Relaxed structures: AgAlO2

In AgAlO2, one Ag atom in 7 was replaced by Co, Pt or Au. All runs used one cell of 28 atoms, in which the atoms and the lattice relaxed.

Co substituting for Ag in AgAlO2 (R-3m), 1 in 7, spin-polarized, relaxed in r2SCAN (VASP):
{"group": "R-3", "cell": {"a": 7.608, "c": 18.213}, "sites": [["Ag", "18f", 0.0507, 0.2409, 0.6678], ["Al", "3b", 0, 0, 0.5], ["Al", "18f", 0.0473, 0.2398, 0.165], ["Co", "3a", 0, 0, 0], ["O", "6c", 0, 0, 0.1044], ["O", "18f", 0.0453, 0.2318, 0.7838], ["O", "18f", 0.048, 0.2375, 0.5523]]}

Co substituting for Ag in AgAlO2 (R-3m), 1 in 7, spin-polarized, relaxed in PBEsol (VASP):
{"group": "R-3", "cell": {"a": 7.616, "c": 18.11}, "sites": [["Ag", "18f", 0.051, 0.2411, 0.6679], ["Al", "3b", 0, 0, 0.5], ["Al", "18f", 0.0473, 0.2401, 0.1649], ["Co", "3a", 0, 0, 0], ["O", "6c", 0, 0, 0.1032], ["O", "18f", 0.0452, 0.2314, 0.7835], ["O", "18f", 0.048, 0.2374, 0.5528]]}

Pt substituting for Ag in AgAlO2 (R-3m), 1 in 7, relaxed in r2SCAN (VASP):
{"group": "R-3", "cell": {"a": 7.601, "c": 18.346}, "sites": [["Ag", "18f", 0.0529, 0.8113, 0.6671], ["Al", "3b", 0, 0, 0.5], ["Al", "18f", 0.0474, 0.8085, 0.166], ["O", "6c", 0, 0, 0.1121], ["O", "18f", 0.0465, 0.8111, 0.7823], ["O", "18f", 0.0478, 0.8102, 0.552], ["Pt", "3a", 0, 0, 0]]}

Pt substituting for Ag in AgAlO2 (R-3m), 1 in 7, relaxed in PBEsol (VASP):
{"group": "R-3", "cell": {"a": 7.606, "c": 18.241}, "sites": [["Ag", "18f", 0.0532, 0.8111, 0.6671], ["Al", "3b", 0, 0, 0.5], ["Al", "18f", 0.0474, 0.8085, 0.166], ["O", "6c", 0, 0, 0.1117], ["O", "18f", 0.0465, 0.8111, 0.7817], ["O", "18f", 0.0478, 0.8101, 0.5525], ["Pt", "3a", 0, 0, 0]]}

Au substituting for Ag in AgAlO2 (R-3m), 1 in 7, relaxed in r2SCAN (VASP):
{"group": "R-3", "cell": {"a": 7.624, "c": 18.384}, "sites": [["Ag", "18f", 0.0474, 0.8104, 0.6671], ["Al", "3b", 0, 0, 0.5], ["Al", "18f", 0.0475, 0.8075, 0.1665], ["Au", "3a", 0, 0, 0], ["O", "6c", 0, 0, 0.112], ["O", "18f", 0.0464, 0.8111, 0.7826], ["O", "18f", 0.0483, 0.8104, 0.5519]]}

Au substituting for Ag in AgAlO2 (R-3m), 1 in 7, relaxed in PBEsol (VASP):
{"group": "R-3", "cell": {"a": 7.63, "c": 18.28}, "sites": [["Ag", "18f", 0.0477, 0.2373, 0.6671], ["Al", "3b", 0, 0, 0.5], ["Al", "18f", 0.0475, 0.2399, 0.1666], ["Au", "3a", 0, 0, 0], ["O", "6c", 0, 0, 0.1118], ["O", "18f", 0.0465, 0.2355, 0.782], ["O", "18f", 0.0483, 0.2379, 0.5524]]}
